Relaxed surfaces of Ca5P3 (Cmcm)

Miller indices refer to the conventional cell with roughly a = 5.3 Å, b = 14.0 Å, c = 14.1 Å. A slab's termination, or an adsorbate's site, needn't be the most stable one. Unless it was free, the lattice is the bulk crystal's, which may come from another functional.

A (100) slab (40 Ca and 24 P atoms, net moment 6.6 μB), relaxed in r2SCAN+rVV10 with the first 32 atoms held:
64
Lattice="13.6943 0 0 0 13.8438 0 0 0 23.3861" pbc="T T F"
P 4.823 0.874 10.299
Ca 11.135 1.012 10.299
Ca 7.529 1.6 10.299
Ca 3.476 3.461 10.299
P 9.602 3.461 10.299
Ca 7.529 5.322 10.299
Ca 11.135 5.91 10.299
P 4.823 6.048 10.299
P 8.872 7.795 10.299
Ca 2.56 7.934 10.299
Ca 6.165 8.522 10.299
P 4.092 10.383 10.299
Ca 10.219 10.383 10.299
Ca 6.165 12.244 10.299
Ca 2.56 12.832 10.299
P 8.872 12.97 10.299
P 11.67 0.874 13.087
Ca 4.287 1.012 13.087
Ca 0.682 1.6 13.087
P 2.755 3.461 13.087
Ca 10.323 3.461 13.087
Ca 0.682 5.322 13.087
Ca 4.287 5.91 13.087
P 11.67 6.048 13.087
P 2.024 7.795 13.087
Ca 9.407 7.934 13.087
Ca 13.013 8.522 13.087
Ca 3.371 10.383 13.087
P 10.939 10.383 13.087
Ca 13.013 12.244 13.087
Ca 9.407 12.832 13.087
P 2.024 12.97 13.087
P 11.647 0.896 7.498
P 2.739 3.461 7.531
P 11.647 6.026 7.498
P 2.048 7.818 7.498
P 10.955 10.383 7.531
P 2.048 12.948 7.498
Ca 4.178 1 7.559
Ca 0.683 1.567 7.568
Ca 10.492 3.461 7.61
Ca 0.683 5.355 7.568
Ca 4.178 5.922 7.559
Ca 9.517 7.922 7.559
Ca 13.012 8.489 7.568
Ca 3.202 10.383 7.61
Ca 13.012 12.276 7.568
Ca 9.517 12.844 7.559
Ca 11.025 1 15.827
Ca 7.53 1.567 15.818
Ca 3.645 3.461 15.776
Ca 7.53 5.355 15.818
Ca 11.025 5.922 15.827
Ca 2.669 7.922 15.827
Ca 6.164 8.489 15.818
Ca 10.049 10.383 15.776
Ca 6.164 12.276 15.818
Ca 2.669 12.844 15.827
P 4.8 0.896 15.888
P 9.586 3.461 15.855
P 4.8 6.026 15.888
P 8.895 7.818 15.888
P 4.108 10.383 15.855
P 8.895 12.948 15.888

A (110) slab (20 Ca and 12 P atoms, net moment 2.1 μB), relaxed in r2SCAN+rVV10 with the first 16 atoms held:
32
Lattice="7.3933 0 0 0 13.8438 0 0 0 23.4198" pbc="T T F"
Ca 5.921 1.6 9.384
Ca 5.921 5.322 9.384
P 7.164 7.795 9.891
P 7.164 12.97 9.891
P 0.448 3.461 10.166
Ca 1.019 10.383 10.399
Ca 1.867 1.012 10.744
Ca 1.867 5.91 10.744
Ca 6.608 7.934 12.675
Ca 6.608 12.832 12.675
Ca 0.063 3.461 13.021
P 0.634 10.383 13.253
P 1.311 0.874 13.529
P 1.311 6.048 13.529
Ca 2.554 8.522 14.035
Ca 2.554 12.244 14.035
Ca 1.492 7.959 7.671
Ca 1.492 12.806 7.671
Ca 2.414 3.461 8.133
P 2.794 10.383 8.155
P 3.428 0.868 8.307
P 3.428 6.054 8.307
Ca 4.51 8.489 9.325
Ca 4.51 12.277 9.325
Ca 3.965 1.567 14.095
Ca 3.965 5.355 14.095
P 5.048 7.79 15.112
P 5.048 12.976 15.112
P 5.681 3.461 15.265
Ca 6.062 10.383 15.287
Ca 6.983 1.037 15.749
Ca 6.983 5.885 15.749

A (130) slab (30 Ca and 18 P atoms, net moment 2 μB), relaxed in r2SCAN+rVV10 with the first 20 atoms held:
48
Lattice="10.8109 0 0 0 13.8438 0 0 0 25.1882" pbc="T T F"
Ca 4.894 1.012 10.613
Ca 4.894 5.91 10.613
Ca 1.642 7.934 11.042
Ca 1.642 12.832 11.042
Ca 9.105 1.6 11.355
Ca 9.105 5.322 11.355
Ca 2.222 3.461 11.751
P 2.612 10.383 12.228
P 9.956 7.795 12.394
P 9.956 12.97 12.394
P 3.075 0.874 12.794
P 3.075 6.048 12.794
P 10.419 3.461 12.96
Ca 10.809 10.383 13.437
Ca 3.926 8.522 13.833
Ca 3.926 12.244 13.833
Ca 0.578 1.012 14.146
Ca 0.578 5.91 14.146
Ca 8.137 7.934 14.575
Ca 8.137 12.832 14.575
Ca 5.935 7.924 7.765
Ca 5.935 12.841 7.765
Ca 2.387 1.606 8.04
Ca 2.387 5.315 8.04
Ca 6.628 3.461 8.511
P 3.409 7.715 8.846
P 6.836 10.383 8.81
P 3.409 13.051 8.846
P 7.408 0.877 9.243
P 7.408 6.045 9.243
P 3.941 3.461 9.391
Ca 4.105 10.383 9.754
Ca 7.992 8.488 10.51
Ca 7.992 12.277 10.51
Ca 5.039 1.566 14.678
Ca 5.039 5.356 14.678
Ca 8.926 3.461 15.435
P 9.09 10.383 15.797
P 5.622 7.799 15.945
P 5.622 12.967 15.945
P 9.622 0.793 16.342
P 9.622 6.129 16.342
P 6.195 3.461 16.378
Ca 6.403 10.383 16.677
Ca 10.644 8.528 17.148
Ca 10.644 12.237 17.148
Ca 7.096 1.002 17.423
Ca 7.096 5.92 17.423
